Relaxed structures: In0.9375Ga0.0625As/AlAs0.375Sb0.625 on In0.875Al0.125As(001)

Each layer is strained to the substrate's lattice, and an alloy is one quasirandom cell.

Bulk AlAs0.375Sb0.625, strained in its (001) plane (AlAs0.375Sb0.625), relaxed in r2SCAN+rVV10:
{"group": "Pm", "cell": {"a": 8.533, "b": 8.533, "c": 11.829, "beta": 90.0}, "sites": [["Al", "1a", 0.252, 0, 0.3122], ["Al", "1a", 0.2638, 0, 0.8182], ["Al", "1a", 0.7347, 0, 0.822], ["Al", "1a", 0.7497, 0, 0.3256], ["Al", "1b", 0.2504, 0.5, 0.8077], ["Al", "1b", 0.2626, 0.5, 0.3044], ["Al", "1b", 0.7352, 0.5, 0.3174], ["Al", "1b", 0.7497, 0.5, 0.8122], ["Al", "2c", 0.0014, 0.235, 0.5543], ["Al", "2c", 0.0144, 0.2493, 0.075], ["Al", "2c", 0.4874, 0.2367, 0.0658], ["Al", "2c", 0.4977, 0.2492, 0.5454], ["As", "1a", 0.0046, 0, 0.431], ["As", "1a", 0.4952, 0, 0.9435], ["As", "1a", 0.4965, 0, 0.432], ["As", "1b", 0.4944, 0.5, 0.4327], ["As", "2c", 0.2553, 0.2462, 0.1936], ["Sb", "1a", 0.0032, 0, 0.942], ["Sb", "1b", 0.0031, 0.5, 0.433], ["Sb", "1b", 0.0042, 0.5, 0.9427], ["Sb", "1b", 0.4961, 0.5, 0.9428], ["Sb", "2c", 0.2539, 0.2451, 0.6823], ["Sb", "2c", 0.7454, 0.2454, 0.6826], ["Sb", "2c", 0.7467, 0.2461, 0.1913]]}

A superlattice of the two layers (24 Al, 35 As, 1 Ga, 23 In and 13 Sb atoms), relaxed in r2SCAN:
96
Lattice="8.5334 0 0 0 8.5334 0 0 0 35.9996" pbc="T T T"
In 4.23 0.017 0.641
In 4.23 4.25 0.641
In 0.035 0.079 0.706
In 0.035 4.187 0.706
As 6.382 0.021 2.179
As 6.382 4.246 2.179
As 2.151 0.031 2.261
As 2.151 4.236 2.261
In 6.4 6.4 3.709
In 2.154 2.133 3.846
In 6.378 2.133 3.759
In 2.134 6.4 3.757
As 8.499 2.133 5.331
As 4.281 6.4 5.279
As 8.519 6.4 5.276
As 4.3 2.133 5.371
In 4.294 4.3 6.869
In 8.505 4.291 6.854
In 4.294 8.5 6.869
In 8.505 8.509 6.854
As 2.13 4.269 8.364
As 2.13 8.53 8.364
As 6.403 4.369 8.456
As 6.403 8.431 8.456
In 2.133 2.133 9.903
In 6.401 2.133 9.892
In 2.132 6.4 9.904
Ga 6.402 6.4 9.892
As 4.376 6.4 11.338
As 8.424 6.4 11.335
As 4.277 2.133 11.433
As 8.525 2.133 11.434
In 4.309 4.292 12.936
In 8.493 4.296 12.931
In 4.309 8.508 12.936
In 8.493 8.504 12.931
As 2.131 4.296 14.417
As 2.131 8.504 14.417
As 6.405 4.277 14.542
As 6.405 8.523 14.542
In 2.118 2.133 15.922
In 2.138 6.4 15.99
In 6.414 2.133 16.078
In 6.401 6.4 16.109
As 4.202 2.133 17.542
As 0.067 2.133 17.592
As 0.059 6.4 17.615
As 4.214 6.4 17.613
Al 0.127 0.003 18.919
Al 4.149 0.029 18.884
Al 4.149 4.238 18.884
Al 0.127 4.264 18.919
Sb 6.389 0.02 20.326
Sb 6.389 4.247 20.326
As 2.154 0.017 20.367
As 2.154 4.25 20.367
Al 2.215 6.4 21.696
Al 2.147 2.133 21.759
Al 6.293 6.4 21.841
Al 6.397 2.133 21.906
As 0.035 2.133 23.178
As 4.238 2.133 23.181
Sb 0.023 6.4 23.239
As 4.221 6.4 23.19
Al 4.25 0.008 24.536
Al 4.25 4.259 24.536
Al 0.011 0.137 24.655
Al 0.011 4.13 24.655
Sb 2.171 0.044 26.167
Sb 6.359 0.042 26.172
Sb 2.171 4.222 26.167
Sb 6.359 4.224 26.172
Al 2.138 6.4 27.657
Al 6.399 6.4 27.707
Al 2.253 2.133 27.785
Al 6.267 2.133 27.827
Sb 0.025 2.133 29.254
As 4.227 2.133 29.27
Sb 0.036 6.4 29.26
Sb 4.237 6.4 29.259
Al 4.165 0.115 30.722
Al 4.165 4.152 30.722
Al 0.121 0.006 30.833
Al 0.121 4.261 30.833
As 2.182 0.035 32.232
Sb 6.371 0.036 32.224
As 2.182 4.231 32.232
Sb 6.371 4.231 32.224
Al 2.254 6.4 33.544
Al 2.147 2.133 33.654
Al 6.253 6.4 33.721
Al 6.407 2.133 33.829
Sb 0.035 6.4 35.026
As 0.052 2.133 35.056
As 4.231 2.133 35.057
As 4.203 6.4 35.08
